Relaxed crystal structures

SrP2 (P21/c), relaxed in r2SCAN:
{"group": "P2_1/c", "cell": {"a": 6.153, "b": 11.945, "c": 7.502, "beta": 126.83}, "sites": [["Sr", "2a", 0, 0, 0], ["Sr", "4e", 0.2907, 0.1667, 0.687], ["P", "4e", 0.1607, 0.6932, 0.3324], ["P", "4e", 0.2915, 0.6318, 0.9346], ["P", "4e", 0.4307, 0.6017, 0.2829]]}

BeAl2SiP4 (Pc), relaxed in r2SCAN:
{"group": "Pn", "cell": {"a": 7.479, "b": 6.457, "c": 6.155, "beta": 90.08}, "sites": [["Al", "2a", 0.125, 0.8336, 0], ["Al", "2a", 0.377, 0.3389, -0.0002], ["Be", "2a", 0.6274, 0.8288, 0.0008], ["Si", "2a", 0.8758, 0.3299, 0.0002], ["P", "2a", 0.1342, 0.8493, 0.386], ["P", "2a", 0.3625, 0.3393, 0.3858], ["P", "2a", 0.618, 0.8261, 0.3578], ["P", "2a", 0.8899, 0.3182, 0.368]]}

Al3BP4 (P63mc), relaxed in r2SCAN:
{"group": "P6_3mc", "cell": {"a": 7.406, "c": 6.113}, "sites": [["B", "2b", "1/3", "2/3", 0], ["Al", "6c", 0.8283, 0.1717, -0.0005], ["P", "2b", "1/3", "2/3", 0.3287], ["P", "6c", 0.8166, 0.1834, 0.3878]]}
